Relaxed point defects in SiO2 (Pbcn)

Each is one defect in a periodic cell, named by the atoms that it adds and removes. Nearby atoms may have rearranged, and its site needn't be the most stable one. Unless it was free, the lattice is the bulk crystal's, which may come from another functional.

One O vacancy (O79Si40), relaxed in r2SCAN:
119
Lattice="0 10.0603 0 -8.1432 -5.0301 4.4832 4.0716 15.0904 8.9664" pbc="T T T"
Si -2.034 3.28 1.12
Si -0.001 5.796 1.12
Si 0.04 10.817 1.189
O -1.09 1.923 1.896
O -0.943 4.44 1.881
O -1.096 6.951 1.881
O -0.955 9.46 1.887
O -3.132 0.594 2.602
O -2.978 3.11 2.601
O -3.131 5.622 2.602
O 0.941 5.63 2.603
O -2.982 8.135 2.601
O 1.097 8.162 2.601
O 1.082 13.168 2.597
Si -0.009 9.3 3.35
Si -6.106 -3.279 3.364
Si -4.072 -0.763 3.361
Si -6.11 1.753 3.363
Si -2.038 1.757 3.358
Si -4.074 4.267 3.362
Si -0.005 4.269 3.364
Si -2.037 6.782 3.362
O -5.013 0.594 4.124
O -5.163 3.107 4.125
O -5.012 5.623 4.121
O -0.943 5.625 4.124
O -5.163 8.14 4.122
O -1.096 8.14 4.121
O -0.911 10.665 4.094
O -1.099 13.173 4.125
O -7.043 -3.102 4.847
O -7.202 -0.59 4.843
O -7.049 1.923 4.846
O -2.973 1.917 4.842
O -3.137 4.435 4.848
O -2.978 6.951 4.844
O 1.094 6.953 4.844
O -3.126 9.47 4.841
O 0.944 9.472 4.83
O 1.083 11.977 4.841
O 0.94 14.497 4.842
O -7.189 4.437 4.863
Si -6.105 3.28 5.605
Si -4.073 5.793 5.604
Si -6.111 8.308 5.602
Si -2.036 8.307 5.603
Si -4.072 10.821 5.605
Si 0.005 10.822 5.602
Si -2.036 13.339 5.605
Si 2.041 13.337 5.594
Si 0.002 15.854 5.606
Si 2.037 18.366 5.606
O -5.167 1.924 6.367
O -5.032 4.45 6.373
O -5.174 6.943 6.36
O -1.094 6.951 6.364
O -5.016 9.463 6.363
O -0.939 9.467 6.357
O -1.097 11.978 6.362
O -0.941 14.497 6.365
O -3.131 5.622 7.084
O -2.979 8.136 7.083
O -3.134 10.65 7.085
O 0.942 10.651 7.083
O -2.981 13.168 7.083
O 1.096 13.166 7.081
O 0.944 15.682 7.088
O 1.096 18.197 7.086
Si -4.074 4.268 7.848
Si -6.151 6.742 7.819
Si -2.037 6.78 7.846
Si -4.081 9.286 7.847
Si 0.001 9.293 7.844
Si -2.039 11.807 7.845
Si 2.036 11.812 7.841
Si 0.001 14.325 7.844
Si -6.103 1.751 7.85
Si 2.05 16.832 7.856
O -5.015 5.614 8.604
O -5.176 8.13 8.598
O -5.015 10.65 8.607
O -0.942 10.651 8.603
O -5.165 13.163 8.608
O -1.096 13.166 8.603
O -0.941 15.684 8.606
O 3.146 15.684 8.628
O -1.096 18.198 8.605
O 2.979 18.199 8.609
O 3.13 20.715 8.605
O 2.977 23.229 8.608
O -2.979 6.951 9.327
O -3.133 9.463 9.327
O -2.978 11.979 9.327
O 1.092 11.98 9.323
O -3.13 14.495 9.327
O 0.939 14.495 9.325
O 1.1 17.011 9.331
O 0.941 19.526 9.326
Si -4.071 10.819 10.09
Si -2.036 13.337 10.086
Si -4.073 15.854 10.086
Si -0.001 15.854 10.087
Si -2.039 18.369 10.089
Si -0.002 20.881 10.086
Si 2.027 23.392 10.082
O -5.168 6.95 10.843
O -1.095 11.981 10.846
O -5.013 14.495 10.848
O -0.942 14.497 10.847
O -1.096 17.013 10.848
O -0.942 19.527 10.847
O -5.012 9.467 10.851
O -5.164 11.979 10.851
O -3.128 10.653 11.572
O -2.976 13.169 11.569
O -3.132 15.684 11.568
O -2.978 18.202 11.575
Si -4.076 9.31 12.344
Si -4.071 14.327 12.329
